Relaxed structures from a DFT study of Zn on Mo's site in free-standing monolayer 2H-MoTe2

They can include metastable forms and reference structures, such as a clean host or a free molecule. Learned potentials proposed many of the starting structures, and made any amorphous part.

A slab (Mo35Te72Zn, charge -2, net moment 2 μB), relaxed in r2SCAN+rVV10:
108
Lattice="21.2375 0 0 -10.6187 18.3922 0 0 0 20" pbc="T T F"
Te -7.013 14.267 8.147
Te 3.547 2.049 8.212
Te 7.09 2.039 8.217
Te 10.629 2.045 8.211
Te 14.173 2.034 8.214
Te 17.747 2.019 8.25
Te 0.023 2.157 8.217
Te 5.308 5.124 8.218
Te 8.854 5.114 8.21
Te 12.399 5.11 8.216
Te 15.944 5.104 8.219
Te -1.769 5.167 8.171
Te 1.787 5.174 8.179
Te -3.535 8.186 8.206
Te 0.004 8.191 8.221
Te 3.541 8.199 8.194
Te 7.082 8.183 8.209
Te 10.623 8.187 8.216
Te 14.163 8.177 8.206
Te -5.293 11.232 8.208
Te -1.763 11.241 8.198
Te 1.76 11.242 8.202
Te 5.288 11.228 8.203
Te 8.843 11.259 8.211
Te 12.394 11.258 8.212
Te -3.517 14.299 8.216
Te 0 14.296 8.202
Te 3.513 14.291 8.215
Te 6.998 14.251 8.153
Te -8.729 17.323 8.195
Te 5.24 17.335 8.171
Te 8.724 17.289 8.216
Te -5.244 17.353 8.176
Te -1.745 17.362 8.195
Te 1.756 17.362 8.204
Te 10.619 14.369 8.259
Mo 5.322 3.074 9.999
Mo 8.864 3.07 10.001
Mo 12.401 3.059 10.004
Mo 15.936 3.059 10.007
Mo -1.768 3.214 10.009
Mo 1.846 3.206 10
Mo -0.003 6.143 10.004
Mo 7.089 6.144 10.001
Mo 10.624 6.135 10.002
Mo 14.17 6.14 10.004
Mo -3.523 6.158 10.005
Mo 3.535 6.191 10.002
Mo -5.306 9.193 10.003
Mo -1.772 9.217 10.003
Mo 1.782 9.216 10.003
Mo 5.302 9.198 10.002
Mo 8.845 9.212 10.001
Mo 12.404 9.206 10.001
Mo -3.519 12.249 10.001
Mo 3.52 12.247 10.003
Mo -7.047 12.266 10
Mo -0.004 12.259 10.003
Mo 7.037 12.251 10.002
Mo 10.618 12.266 9.999
Mo -8.681 15.247 9.992
Mo 8.667 15.21 10.002
Mo -5.298 15.312 9.996
Mo -1.745 15.329 10.001
Mo 1.749 15.32 10.003
Mo 5.284 15.306 10.004
Mo 6.918 18.325 10.007
Mo -6.925 18.389 9.991
Mo -3.492 18.362 9.999
Mo 0.002 18.387 10.003
Mo 3.512 18.369 10.005
Zn 10.604 18.387 9.972
Te 10.624 14.371 11.736
Te 3.546 2.042 11.78
Te 7.088 2.038 11.783
Te 10.626 2.044 11.794
Te 14.17 2.034 11.796
Te 17.746 2.019 11.767
Te 0.024 2.152 11.783
Te 5.308 5.121 11.783
Te 8.853 5.113 11.794
Te 12.398 5.11 11.791
Te 15.943 5.106 11.792
Te -1.768 5.17 11.84
Te 1.789 5.17 11.825
Te -3.536 8.189 11.801
Te 0.004 8.191 11.786
Te 3.541 8.198 11.811
Te 7.082 8.183 11.794
Te 10.623 8.188 11.787
Te 14.162 8.179 11.799
Te -5.295 11.235 11.794
Te -1.764 11.243 11.807
Te 1.759 11.242 11.804
Te 5.289 11.228 11.801
Te 8.845 11.26 11.791
Te 12.394 11.26 11.788
Te -7.017 14.274 11.845
Te -3.521 14.301 11.783
Te -0.002 14.296 11.803
Te 3.512 14.29 11.792
Te -8.755 17.339 11.764
Te 5.238 17.334 11.84
Te 8.73 17.29 11.786
Te -5.253 17.355 11.815
Te -1.749 17.362 11.807
Te 1.753 17.361 11.803
Te 7 14.25 11.853

A slab (Mo35Te72Zn, charge -2, net moment 4 μB), relaxed in r2SCAN+rVV10:
108
Lattice="21.2375 0 0 -10.6187 18.3922 0 0 0 20" pbc="T T F"
Te -1.752 5.19 8.127
Te -6.998 14.28 8.126
Te 7.101 2.039 8.222
Te 10.634 2.047 8.208
Te 14.176 2.033 8.21
Te 3.571 2.062 8.21
Te 5.316 5.13 8.222
Te 8.863 5.118 8.209
Te 12.409 5.111 8.217
Te 15.957 5.105 8.216
Te 1.786 5.176 8.17
Te -3.535 8.186 8.21
Te 0.009 8.195 8.222
Te 3.543 8.196 8.194
Te 7.089 8.186 8.208
Te 10.631 8.193 8.217
Te 14.168 8.18 8.203
Te -5.296 11.237 8.21
Te -1.766 11.241 8.195
Te 1.754 11.24 8.199
Te 5.285 11.222 8.206
Te 8.848 11.262 8.21
Te 12.4 11.268 8.216
Te 6.975 14.238 8.15
Te -3.516 14.302 8.221
Te -0.007 14.291 8.199
Te 3.493 14.278 8.208
Te 5.199 17.315 8.151
Te 8.671 17.268 8.189
Te -5.241 17.351 8.169
Te -1.748 17.363 8.193
Te 1.742 17.359 8.206
Te 17.759 1.999 8.274
Te 0.048 2.114 8.293
Te 10.611 14.382 8.276
Te -8.76 17.376 8.291
Mo 3.73 0.021 9.998
Mo 10.612 -0.001 10.001
Mo 5.332 3.078 10
Mo 8.876 3.074 10.001
Mo 12.406 3.056 10.001
Mo 15.931 3.064 10.001
Mo 1.882 3.219 9.999
Mo -1.764 3.296 9.999
Mo -3.498 6.146 10.001
Mo 0 6.139 10.001
Mo 7.1 6.15 10.001
Mo 10.633 6.139 10.002
Mo 14.184 6.144 10.002
Mo 3.525 6.188 10.001
Mo -5.308 9.197 10.002
Mo -1.771 9.219 10.002
Mo 1.789 9.218 10.002
Mo 5.305 9.19 10.002
Mo 8.85 9.217 10.002
Mo 12.413 9.212 10.002
Mo -3.519 12.248 10.001
Mo 3.51 12.242 10.002
Mo 7.037 12.245 10.002
Mo -7.044 12.29 10.001
Mo -0.009 12.256 10.002
Mo 10.62 12.266 10.001
Mo -8.643 15.217 9.998
Mo 8.632 15.213 10.001
Mo -5.3 15.322 10
Mo -1.741 15.332 10.001
Mo 1.739 15.311 10.002
Mo 5.25 15.293 10.002
Mo 6.872 18.265 10.001
Zn 10.468 18.306 9.986
Mo -3.496 18.352 10
Mo 3.504 18.365 10.001
Te 17.761 1.999 11.726
Te 0.049 2.11 11.704
Te 10.612 14.384 11.724
Te -8.769 17.381 11.699
Te 7.1 2.039 11.779
Te 10.634 2.047 11.795
Te 14.176 2.033 11.793
Te 3.569 2.06 11.789
Te 5.315 5.129 11.779
Te 8.863 5.117 11.794
Te 12.41 5.111 11.786
Te 15.958 5.104 11.787
Te 1.786 5.174 11.83
Te -3.535 8.186 11.793
Te 0.009 8.194 11.781
Te 3.543 8.195 11.809
Te 7.089 8.186 11.795
Te 10.631 8.193 11.786
Te 14.167 8.18 11.801
Te -5.296 11.238 11.793
Te -1.766 11.241 11.808
Te 1.754 11.239 11.805
Te 5.286 11.222 11.797
Te 8.848 11.262 11.793
Te 12.4 11.269 11.787
Te -3.518 14.302 11.78
Te -0.008 14.291 11.805
Te 3.494 14.279 11.796
Te 8.675 17.271 11.808
Te -5.244 17.352 11.83
Te -1.749 17.363 11.809
Te 1.743 17.359 11.797
Te -1.751 5.188 11.874
Te 6.976 14.238 11.852
Te -7 14.282 11.874
Te 5.199 17.316 11.852

A slab (Mo35Te72Zn, charge -2, net moment 6 μB), relaxed in r2SCAN+rVV10:
108
Lattice="21.2375 0 0 -10.6187 18.3922 0 0 0 20" pbc="T T F"
Te -1.756 5.23 8.107
Te 1.764 5.232 8.107
Te -6.994 14.253 8.149
Te 6.996 14.252 8.146
Te -5.215 17.323 8.141
Te 5.22 17.32 8.138
Te 7.073 2.036 8.211
Te 10.622 2.046 8.203
Te 14.172 2.034 8.211
Te 5.29 5.116 8.218
Te 8.844 5.107 8.216
Te 12.4 5.107 8.217
Te 15.955 5.114 8.219
Te -3.541 8.201 8.203
Te 0.002 8.218 8.222
Te 3.546 8.202 8.203
Te 7.083 8.178 8.203
Te 10.622 8.182 8.214
Te 14.161 8.178 8.203
Te -5.29 11.23 8.205
Te 5.294 11.23 8.204
Te -1.758 11.251 8.194
Te 1.763 11.251 8.193
Te 8.845 11.253 8.212
Te 12.397 11.253 8.212
Te -3.506 14.289 8.212
Te 0.002 14.299 8.197
Te 3.51 14.288 8.212
Te -8.722 17.305 8.222
Te 8.73 17.303 8.224
Te -1.748 17.366 8.204
Te 1.754 17.366 8.203
Te 3.497 2.016 8.271
Te 17.751 2.013 8.273
Te 10.621 14.359 8.268
Te 0.006 2.128 8.362
Mo 10.621 0.005 10.001
Mo 5.323 3.075 10
Mo 8.853 3.054 10.001
Mo 12.392 3.053 10.001
Mo 15.923 3.073 10
Mo -1.815 3.375 9.999
Mo 1.826 3.375 9.999
Mo 7.07 6.145 10.001
Mo 10.622 6.133 10.001
Mo 14.174 6.145 10.001
Mo -3.495 6.17 10.001
Mo 0.004 6.16 10
Mo 3.502 6.172 10
Mo -5.311 9.198 10.001
Mo -1.781 9.234 10.001
Mo 1.786 9.234 10.001
Mo 5.316 9.198 10.001
Mo 8.842 9.202 10.001
Mo 12.401 9.202 10.001
Mo -3.514 12.246 10.001
Mo 3.518 12.245 10.001
Mo -7.04 12.256 10.001
Mo 0.002 12.264 10.001
Mo 7.044 12.256 10.001
Mo 10.621 12.251 10.002
Mo -8.66 15.211 10.002
Mo 8.661 15.203 10.002
Mo -5.271 15.306 10.001
Mo -1.743 15.322 10.001
Mo 1.747 15.322 10.001
Mo 5.276 15.305 10.001
Zn 10.619 18.217 10.007
Mo -6.863 18.279 10.002
Mo 6.862 18.275 10.002
Mo -3.514 18.365 10.001
Mo 3.52 18.362 10.001
Te 0.006 2.123 11.633
Te 3.496 2.017 11.729
Te 17.752 2.014 11.728
Te 10.621 14.359 11.736
Te 7.073 2.036 11.79
Te 10.622 2.045 11.798
Te 14.172 2.034 11.79
Te 5.29 5.116 11.783
Te 8.844 5.107 11.785
Te 12.4 5.107 11.785
Te 15.955 5.114 11.783
Te -3.541 8.2 11.798
Te 0.003 8.218 11.779
Te 3.546 8.201 11.798
Te 7.083 8.178 11.799
Te 10.622 8.182 11.788
Te 14.161 8.178 11.799
Te -5.289 11.23 11.797
Te 5.294 11.23 11.797
Te -1.758 11.251 11.808
Te 1.763 11.251 11.808
Te 8.845 11.252 11.791
Te 12.397 11.252 11.791
Te -3.506 14.289 11.79
Te 0.002 14.299 11.804
Te 3.51 14.288 11.789
Te -8.717 17.302 11.788
Te 8.725 17.3 11.785
Te -1.748 17.366 11.798
Te 1.753 17.366 11.798
Te -1.756 5.229 11.893
Te 1.764 5.231 11.893
Te -6.993 14.252 11.854
Te 6.995 14.251 11.856
Te -5.214 17.323 11.861
Te 5.219 17.32 11.864

A slab (Mo35Te72Zn, charge -2, net moment 2 μB), relaxed in HSE06:
108
Lattice="21.0747 0 0 -10.5374 18.2512 0 0 0 20" pbc="T T F"
Te -6.948 14.145 8.145
Te 6.933 14.132 8.147
Te 3.504 2.025 8.236
Te 7.03 2.019 8.22
Te 10.544 2.026 8.215
Te 14.058 2.016 8.219
Te 0.017 2.168 8.213
Te -1.759 5.137 8.18
Te 5.262 5.082 8.221
Te 8.781 5.07 8.217
Te 12.299 5.068 8.219
Te 15.818 5.065 8.225
Te 1.77 5.156 8.168
Te -3.511 8.126 8.208
Te 0 8.135 8.223
Te 3.513 8.138 8.202
Te 7.025 8.116 8.212
Te 10.538 8.121 8.222
Te 14.052 8.111 8.211
Te -5.252 11.14 8.212
Te 5.244 11.138 8.208
Te -1.749 11.154 8.203
Te 1.745 11.155 8.205
Te 8.77 11.167 8.217
Te 12.299 11.167 8.217
Te -3.486 14.182 8.219
Te 0 14.184 8.206
Te 3.483 14.179 8.221
Te 8.652 17.14 8.22
Te -8.657 17.172 8.198
Te -5.194 17.206 8.172
Te -1.732 17.226 8.203
Te 1.74 17.227 8.208
Te 5.199 17.2 8.178
Te 17.606 2.008 8.254
Te 10.537 14.255 8.276
Zn 21.027 0.025 9.977
Mo 8.791 3.038 9.999
Mo 12.3 3.035 10.001
Mo 15.807 3.034 10.004
Mo 5.284 3.053 9.997
Mo -1.761 3.196 10.006
Mo 1.809 3.228 9.998
Mo -3.5 6.118 10.002
Mo -0.003 6.109 10.001
Mo 3.505 6.141 9.999
Mo 7.027 6.095 9.999
Mo 10.54 6.085 10
Mo 14.055 6.09 10.001
Mo -1.763 9.146 10.001
Mo 1.763 9.147 10.001
Mo 5.263 9.125 10
Mo 8.772 9.136 9.999
Mo 12.307 9.132 9.999
Mo 15.808 9.118 10
Mo 3.489 12.15 10.001
Mo -6.989 12.165 9.998
Mo -3.491 12.15 9.999
Mo -0.002 12.163 10.001
Mo 6.976 12.155 10
Mo 10.535 12.157 9.997
Mo -8.591 15.112 9.99
Mo 8.574 15.073 10.001
Mo -5.248 15.183 9.995
Mo -1.731 15.205 9.999
Mo 1.733 15.202 10.001
Mo 5.24 15.18 10.002
Mo -6.86 18.207 9.988
Mo -3.468 18.219 9.998
Mo 0.003 18.246 10
Mo 3.479 18.226 10.002
Mo 6.863 18.185 10.005
Te 10.543 14.256 11.716
Te 3.505 2.019 11.752
Te 7.028 2.018 11.776
Te 10.542 2.027 11.786
Te 14.056 2.016 11.786
Te 17.605 2.008 11.756
Te 0.016 2.168 11.786
Te -1.759 5.141 11.826
Te 5.262 5.079 11.776
Te 8.78 5.07 11.782
Te 12.298 5.069 11.783
Te 15.817 5.067 11.78
Te 1.771 5.154 11.831
Te -3.512 8.128 11.794
Te 0 8.136 11.779
Te 3.514 8.137 11.798
Te 7.026 8.116 11.787
Te 10.538 8.121 11.777
Te 14.051 8.112 11.79
Te -5.253 11.142 11.786
Te 5.245 11.138 11.792
Te -1.75 11.155 11.797
Te 1.745 11.155 11.797
Te 8.772 11.168 11.781
Te 12.299 11.169 11.779
Te -6.953 14.151 11.844
Te -3.49 14.184 11.776
Te -0.002 14.184 11.794
Te 3.482 14.178 11.782
Te 8.651 17.139 11.783
Te -8.685 17.187 11.753
Te -5.202 17.208 11.815
Te -1.735 17.227 11.795
Te 1.738 17.226 11.795
Te 5.197 17.199 11.828
Te 6.935 14.131 11.855

A slab (Mo35Te72Zn, charge -2, net moment 4 μB), relaxed in HSE06:
108
Lattice="21.0747 0 0 -10.5374 18.2512 0 0 0 20" pbc="T T F"
Te -1.756 5.166 8.144
Te -6.927 14.149 8.115
Te 6.918 14.122 8.145
Te 3.511 2.04 8.237
Te 7.032 2.009 8.234
Te 10.545 2.027 8.211
Te 14.061 2.014 8.218
Te 0.023 2.172 8.224
Te 5.267 5.082 8.223
Te 8.785 5.068 8.217
Te 12.305 5.066 8.224
Te 15.825 5.068 8.22
Te 1.766 5.158 8.173
Te -3.512 8.131 8.214
Te 0.002 8.142 8.221
Te 3.514 8.135 8.2
Te 7.028 8.113 8.213
Te 10.543 8.12 8.224
Te 14.054 8.109 8.207
Te -5.251 11.14 8.212
Te 5.245 11.133 8.211
Te -1.75 11.156 8.199
Te 1.743 11.154 8.206
Te 8.775 11.163 8.216
Te 12.309 11.169 8.225
Te -3.484 14.184 8.233
Te -0.003 14.18 8.201
Te 3.469 14.17 8.213
Te 8.622 17.126 8.21
Te -5.191 17.194 8.154
Te -1.731 17.224 8.2
Te 1.73 17.223 8.213
Te 5.166 17.183 8.159
Te 17.614 1.992 8.284
Te 10.527 14.246 8.283
Te -8.722 17.212 8.375
Mo 10.531 -0.001 10.001
Zn 20.84 0.111 10.004
Mo 8.8 3.038 10.001
Mo 12.301 3.027 10.001
Mo 15.798 3.047 10.001
Mo 5.282 3.056 10
Mo 1.816 3.23 10
Mo -1.754 3.278 10
Mo -3.493 6.116 10.001
Mo -0.01 6.118 10
Mo 3.505 6.141 10
Mo 7.033 6.093 10
Mo 10.541 6.083 10.001
Mo 14.066 6.093 10.001
Mo 1.768 9.147 10
Mo 5.263 9.118 10
Mo 8.773 9.135 10
Mo 12.316 9.129 10.001
Mo 15.802 9.122 10.001
Mo -1.758 9.154 10
Mo -3.491 12.142 10
Mo 3.487 12.149 10
Mo 6.981 12.149 10
Mo 10.536 12.148 10
Mo -6.976 12.185 10
Mo -0.009 12.164 10
Mo -8.553 15.027 10
Mo 8.555 15.067 10
Mo -5.26 15.197 10
Mo -1.718 15.21 10
Mo 1.726 15.19 10
Mo 5.212 15.175 10
Mo 6.831 18.127 10
Mo -6.796 18.227 9.999
Mo -3.475 18.191 10
Mo 3.478 18.22 10
Te -8.723 17.212 11.625
Te 17.615 1.992 11.718
Te 10.527 14.247 11.717
Te 3.51 2.04 11.762
Te 7.032 2.009 11.767
Te 10.545 2.027 11.79
Te 14.061 2.014 11.784
Te 0.024 2.175 11.779
Te 5.266 5.082 11.777
Te 8.784 5.068 11.784
Te 12.305 5.066 11.778
Te 15.825 5.068 11.782
Te 1.767 5.158 11.827
Te -3.512 8.131 11.787
Te 0.002 8.142 11.779
Te 3.514 8.135 11.8
Te 7.028 8.114 11.788
Te 10.542 8.12 11.777
Te 14.054 8.11 11.794
Te -5.251 11.141 11.788
Te 5.245 11.133 11.789
Te -1.75 11.156 11.802
Te 1.743 11.154 11.795
Te 8.775 11.163 11.785
Te 12.309 11.169 11.775
Te -3.485 14.184 11.768
Te -0.003 14.18 11.8
Te 3.469 14.17 11.787
Te 8.62 17.124 11.793
Te -5.192 17.194 11.846
Te -1.731 17.224 11.801
Te 1.73 17.223 11.788
Te 5.166 17.183 11.841
Te -1.756 5.167 11.857
Te -6.928 14.149 11.885
Te 6.918 14.122 11.854

A slab (Mo35Te72Zn, charge -2), relaxed in HSE06:
108
Lattice="21.0747 0 0 -10.5374 18.2512 0 0 0 20" pbc="T T F"
Te -8.435 17.03 7.973
Te -6.901 14.08 8.238
Te -5.107 17.183 8.235
Te 3.496 2.074 8.315
Te 0.006 2.274 8.286
Te 1.763 5.209 8.306
Te 6.914 14.126 8.323
Te 10.482 14.191 8.338
Te 8.605 17.121 8.339
Te 7.049 2.023 8.351
Te 10.559 2.024 8.392
Te 14.068 2.015 8.423
Te 5.265 5.106 8.357
Te 8.791 5.07 8.381
Te 12.311 5.06 8.406
Te 15.824 5.06 8.423
Te -1.77 5.165 8.357
Te -3.511 8.129 8.399
Te 7.021 8.116 8.373
Te 10.543 8.106 8.386
Te 14.063 8.097 8.394
Te -0.006 8.155 8.401
Te 3.509 8.155 8.37
Te -5.236 11.118 8.373
Te 5.231 11.138 8.376
Te 8.75 11.141 8.366
Te 12.306 11.137 8.36
Te -1.742 11.152 8.385
Te 1.742 11.164 8.386
Te -3.453 14.16 8.362
Te 0.01 14.184 8.386
Te 3.477 14.181 8.406
Te -1.708 17.225 8.368
Te 1.746 17.227 8.402
Te 5.19 17.201 8.372
Te 17.603 1.997 8.46
Zn -10.31 18.168 9.368
Mo -8.628 15.089 9.98
Mo -6.85 18.181 9.967
Mo 5.285 3.057 10.103
Mo 1.795 3.262 10.112
Mo 10.532 12.143 10.118
Mo -6.985 12.157 10.136
Mo 8.606 15.068 10.143
Mo -5.241 15.191 10.088
Mo -3.482 18.221 10.128
Mo 8.789 3.034 10.157
Mo 12.299 3.033 10.192
Mo 15.812 3.037 10.21
Mo -1.757 3.225 10.185
Mo -3.5 6.129 10.199
Mo 0.006 6.128 10.172
Mo 3.506 6.145 10.152
Mo 7.025 6.092 10.154
Mo 10.542 6.08 10.173
Mo 14.059 6.085 10.193
Mo -5.266 9.125 10.185
Mo 5.264 9.126 10.167
Mo 8.772 9.122 10.159
Mo 12.306 9.123 10.163
Mo -1.764 9.154 10.19
Mo 1.762 9.155 10.179
Mo 3.488 12.149 10.183
Mo 6.97 12.142 10.162
Mo -3.495 12.151 10.167
Mo -0.004 12.168 10.185
Mo -1.734 15.204 10.165
Mo 1.73 15.202 10.192
Mo 5.232 15.18 10.186
Mo 0 18.249 10.182
Mo 3.48 18.221 10.203
Mo 6.872 18.161 10.206
Te -8.949 17.329 11.532
Te 3.493 1.971 11.798
Te 0.039 2.136 11.823
Te 10.581 14.237 11.815
Te 7.001 2.014 11.908
Te 17.617 2.004 11.946
Te 5.257 5.057 11.914
Te 8.772 5.063 11.943
Te 7.027 8.107 11.948
Te 10.537 8.12 11.945
Te 8.784 11.165 11.925
Te 12.296 11.178 11.918
Te -7.007 14.214 11.903
Te -3.523 14.203 11.92
Te 8.691 17.136 11.872
Te -5.282 17.217 11.893
Te 10.526 2.029 11.965
Te 14.055 2.015 11.981
Te 12.293 5.069 11.969
Te 15.822 5.073 11.978
Te -1.748 5.161 12.016
Te 1.783 5.153 11.986
Te -3.517 8.143 11.986
Te 0.005 8.143 11.962
Te 3.519 8.132 11.962
Te 14.045 8.119 11.97
Te 5.251 11.132 11.965
Te -5.269 11.165 11.955
Te -1.76 11.169 11.979
Te 1.744 11.158 11.98
Te 6.957 14.121 12.005
Te -0.017 14.191 11.978
Te 3.482 14.173 11.971
Te -1.769 17.234 11.952
Te 1.724 17.227 11.986
Te 5.188 17.186 12.027

A slab (Mo35Te72Zn, charge +2, net moment 2 μB), relaxed in HSE06:
108
Lattice="21.0747 0 0 -10.5374 18.2512 0 0 0 20" pbc="T T F"
Te -1.75 5.149 8.121
Te 1.775 5.155 8.145
Te -6.983 14.173 8.148
Te -5.205 17.22 8.146
Te 5.174 17.195 8.136
Te 7.057 2.03 8.222
Te 10.55 2.038 8.193
Te 14.058 2.025 8.21
Te 17.591 2 8.234
Te 3.564 2.059 8.201
Te 5.285 5.098 8.216
Te 8.796 5.077 8.21
Te 12.307 5.071 8.22
Te 15.822 5.071 8.213
Te -3.519 8.117 8.223
Te 0.005 8.123 8.232
Te 3.526 8.131 8.202
Te 7.039 8.116 8.202
Te 10.546 8.114 8.209
Te 14.05 8.109 8.194
Te -5.265 11.145 8.207
Te 5.254 11.132 8.201
Te 8.776 11.145 8.211
Te -1.757 11.157 8.198
Te 1.745 11.155 8.206
Te 12.306 11.151 8.219
Te 6.95 14.129 8.165
Te -3.512 14.197 8.239
Te -0.008 14.189 8.198
Te 3.488 14.178 8.221
Te 10.522 14.189 8.215
Te 8.583 17.121 8.19
Te -1.739 17.241 8.205
Te 1.739 17.238 8.219
Te -8.69 17.233 8.343
Te 0.038 2.154 8.361
Mo 3.731 0.033 9.999
Mo 10.532 0.028 10
Mo 8.817 3.045 10
Mo 12.302 3.024 10
Mo 15.81 3.044 9.999
Mo 5.302 3.066 10.001
Mo 1.909 3.243 10
Mo -1.823 3.271 9.998
Mo -0.008 6.047 10
Mo -3.466 6.059 10.001
Mo 3.499 6.114 10
Mo 7.04 6.102 10.001
Mo 10.547 6.091 10
Mo 14.078 6.097 10
Mo -1.763 9.145 10.001
Mo 1.777 9.135 10.001
Mo 5.282 9.119 10
Mo 8.784 9.124 10
Mo 12.311 9.115 10
Mo 15.782 9.12 10.001
Mo -3.509 12.143 10.001
Mo 3.505 12.145 10
Mo 6.992 12.149 9.999
Mo -7.001 12.191 10
Mo -0.012 12.169 10.001
Mo 10.536 12.157 9.998
Mo -8.687 15.063 9.998
Mo 8.663 15.057 9.994
Mo -5.308 15.241 10
Mo -1.733 15.222 10.001
Mo 1.731 15.199 10
Mo 5.257 15.219 9.998
Zn 10.308 18.101 9.982
Mo -3.505 18.223 10.001
Mo 3.53 18.235 9.998
Mo 6.807 18.179 9.995
Te 0.04 2.155 11.637
Te -8.694 17.233 11.652
Te 7.057 2.03 11.779
Te 10.551 2.038 11.807
Te 14.059 2.024 11.787
Te 17.592 1.999 11.76
Te 3.563 2.058 11.798
Te 5.285 5.098 11.784
Te 8.796 5.078 11.791
Te 12.307 5.071 11.78
Te 15.822 5.069 11.787
Te -3.519 8.116 11.778
Te 0.005 8.122 11.769
Te 3.527 8.131 11.799
Te 7.04 8.116 11.799
Te 10.546 8.114 11.791
Te 14.049 8.109 11.807
Te -5.266 11.146 11.794
Te 5.255 11.133 11.799
Te 8.777 11.147 11.787
Te -1.757 11.157 11.804
Te 1.746 11.155 11.795
Te 12.304 11.152 11.779
Te 6.953 14.133 11.829
Te -3.513 14.197 11.762
Te -0.007 14.189 11.803
Te 3.49 14.179 11.778
Te 10.52 14.191 11.778
Te 8.593 17.128 11.788
Te -1.739 17.241 11.796
Te 1.741 17.239 11.78
Te -1.749 5.145 11.879
Te 1.776 5.154 11.856
Te -6.985 14.174 11.851
Te -5.207 17.22 11.854
Te 5.176 17.195 11.858

A slab (Mo35Te72Zn, charge +1, net moment 5 μB), relaxed in HSE06:
108
Lattice="21.0747 0 0 -10.5374 18.2512 0 0 0 20" pbc="T T F"
Te 3.522 2.035 8.222
Te 7.034 2.024 8.218
Te 10.535 2.033 8.203
Te 14.036 2.025 8.216
Te 17.549 2.036 8.223
Te -1.767 5.143 8.156
Te 1.763 5.142 8.157
Te 5.269 5.083 8.216
Te 8.78 5.071 8.214
Te 12.291 5.071 8.214
Te 15.802 5.083 8.216
Te -3.521 8.128 8.209
Te -0.002 8.126 8.228
Te 3.518 8.128 8.208
Te 7.027 8.11 8.203
Te 10.536 8.112 8.214
Te 14.044 8.111 8.203
Te -5.261 11.141 8.208
Te 5.257 11.141 8.208
Te 8.77 11.147 8.216
Te 12.301 11.147 8.218
Te -1.753 11.158 8.203
Te 1.749 11.158 8.204
Te -6.97 14.154 8.156
Te -3.503 14.19 8.229
Te -0.002 14.191 8.203
Te 3.499 14.19 8.228
Te 6.966 14.154 8.157
Te 10.536 14.183 8.222
Te -5.205 17.21 8.156
Te -1.742 17.237 8.208
Te 1.738 17.237 8.209
Te 5.201 17.21 8.156
Te -0.002 2.158 8.282
Te -8.672 17.174 8.285
Te 8.667 17.174 8.282
Zn -0.002 0.001 9.997
Mo 10.535 0.013 10.001
Mo 8.789 3.038 10.001
Mo 12.282 3.038 10
Mo 5.282 3.053 10
Mo 15.787 3.053 10
Mo -1.838 3.213 9.999
Mo 1.834 3.212 9.999
Mo -3.498 6.105 10
Mo -0.002 6.07 10
Mo 3.495 6.105 10
Mo 7.024 6.095 10
Mo 10.535 6.085 10.001
Mo 14.048 6.096 10
Mo -1.77 9.142 10
Mo 1.767 9.142 10
Mo 5.277 9.121 10
Mo 8.771 9.121 10
Mo 12.301 9.12 10.001
Mo 15.793 9.121 10.001
Mo -3.507 12.149 10.001
Mo -7 12.173 10
Mo -0.002 12.169 10.001
Mo 3.504 12.15 10
Mo 6.998 12.172 10
Mo 10.535 12.15 10
Mo -8.676 15.055 10
Mo 8.673 15.057 9.999
Mo -5.285 15.219 10
Mo -1.738 15.214 10.001
Mo 1.735 15.213 10
Mo 5.279 15.218 10
Mo -6.84 18.237 10
Mo -3.505 18.227 10
Mo 3.501 18.228 10
Mo 6.836 18.236 9.999
Te -0.002 2.156 11.714
Te -8.672 17.174 11.714
Te 8.669 17.175 11.715
Te 3.521 2.035 11.777
Te 7.034 2.024 11.783
Te 10.536 2.033 11.798
Te 14.037 2.025 11.784
Te 17.549 2.036 11.775
Te -1.766 5.141 11.843
Te 1.762 5.141 11.842
Te 5.269 5.083 11.784
Te 8.78 5.071 11.787
Te 12.291 5.071 11.787
Te 15.803 5.083 11.784
Te -3.521 8.128 11.792
Te -0.002 8.126 11.773
Te 3.518 8.127 11.792
Te 7.027 8.11 11.798
Te 10.536 8.112 11.787
Te 14.044 8.111 11.798
Te -5.261 11.141 11.793
Te 5.258 11.141 11.792
Te 8.77 11.147 11.784
Te 12.301 11.147 11.783
Te -1.753 11.157 11.798
Te 1.75 11.157 11.797
Te -6.97 14.154 11.844
Te -3.503 14.19 11.772
Te -0.002 14.191 11.798
Te 3.5 14.19 11.773
Te 6.966 14.155 11.842
Te 10.535 14.184 11.777
Te -5.206 17.21 11.844
Te -1.742 17.237 11.793
Te 1.738 17.237 11.792
Te 5.202 17.21 11.843
